Relaxed structures: Sc2AlAs3

In Sc2AlAs3, every As atom was replaced by P, Sb or Bi. Each began in the structure of Sc2AlAs3, and the atoms and the lattice relaxed within its symmetry.

Sc2AlAs3 (P-6m2), unstable to distortion according to a learned potential, relaxed in PBE (GPAW):
{"group": "P-6m2", "cell": {"a": 3.829, "c": 9.658}, "sites": [["Al", "1f", "2/3", "1/3", 0.5], ["As", "1a", 0, 0, 0], ["As", "2h", "1/3", "2/3", 0.3387], ["Sc", "2i", "2/3", "1/3", 0.1713]]}

Sc2AlAs3 (P-6m2), unstable to distortion according to a learned potential, relaxed in optB88-vdW (CP2K):
{"group": "P-6m2", "cell": {"a": 3.84, "c": 9.688}, "sites": [["Al", "1f", "2/3", "1/3", 0.5], ["As", "1a", 0, 0, 0], ["As", "2h", "1/3", "2/3", 0.3377], ["Sc", "2i", "2/3", "1/3", 0.1708]]}

Sc2AlP3 (P-6m2), unstable to distortion according to a learned potential, relaxed in PBE (GPAW):
{"group": "P-6m2", "cell": {"a": 3.684, "c": 9.368}, "sites": [["Al", "1f", "2/3", "1/3", 0.5], ["P", "1a", 0, 0, 0], ["P", "2h", "1/3", "2/3", 0.3416], ["Sc", "2i", "2/3", "1/3", 0.1724]]}

Sc2AlP3 (P-6m2), unstable to distortion according to a learned potential, relaxed in optB88-vdW (CP2K):
{"group": "P-6m2", "cell": {"a": 3.689, "c": 9.384}, "sites": [["Al", "1f", "2/3", "1/3", 0.5], ["P", "1a", 0, 0, 0], ["P", "2h", "1/3", "2/3", 0.3406], ["Sc", "2i", "2/3", "1/3", 0.172]]}

Sc2AlSb3 (P-6m2), unstable to distortion according to a learned potential, relaxed in PBE (GPAW):
{"group": "P-6m2", "cell": {"a": 4.184, "c": 10.027}, "sites": [["Al", "1f", "2/3", "1/3", 0.5], ["Sb", "1a", 0, 0, 0], ["Sb", "2h", "1/3", "2/3", 0.3339], ["Sc", "2i", "2/3", "1/3", 0.1718]]}

Sc2AlSb3 (P-6m2), unstable to distortion according to a learned potential, relaxed in optB88-vdW (CP2K):
{"group": "P-6m2", "cell": {"a": 4.206, "c": 10.125}, "sites": [["Al", "1f", "2/3", "1/3", 0.5], ["Sb", "1a", 0, 0, 0], ["Sb", "2h", "1/3", "2/3", 0.3317], ["Sc", "2i", "2/3", "1/3", 0.1707]]}

Sc2AlBi3 (P-6m2), unstable to distortion according to a learned potential, relaxed in PBE (GPAW):
{"group": "P-6m2", "cell": {"a": 4.354, "c": 10.164}, "sites": [["Al", "1f", "2/3", "1/3", 0.5], ["Bi", "1a", 0, 0, 0], ["Bi", "2h", "1/3", "2/3", 0.3302], ["Sc", "2i", "2/3", "1/3", 0.1715]]}

Sc2AlBi3 (P-6m2), unstable to distortion according to a learned potential, relaxed in optB88-vdW (CP2K):
{"group": "P-6m2", "cell": {"a": 4.363, "c": 10.31}, "sites": [["Al", "1f", "2/3", "1/3", 0.5], ["Bi", "1a", 0, 0, 0], ["Bi", "2h", "1/3", "2/3", 0.3281], ["Sc", "2i", "2/3", "1/3", 0.1701]]}

Sc2AlP3 (P-6m2), held on the lattice of Sc2AlAs3, relaxed in PBE (GPAW):
{"group": "P-6m2", "cell": {"a": 3.829, "c": 9.658}, "sites": [["Al", "1f", "2/3", "1/3", 0.5], ["P", "1a", 0, 0, 0], ["P", "2h", "1/3", "2/3", 0.3401], ["Sc", "2i", "2/3", "1/3", 0.1714]]}

Sc2AlP3 (P-6m2), held on the lattice of Sc2AlAs3, relaxed in optB88-vdW (CP2K):
{"group": "P-6m2", "cell": {"a": 3.841, "c": 9.688}, "sites": [["Al", "1f", "2/3", "1/3", 0.5], ["P", "1a", 0, 0, 0], ["P", "2h", "1/3", "2/3", 0.3383], ["Sc", "2i", "2/3", "1/3", 0.1708]]}
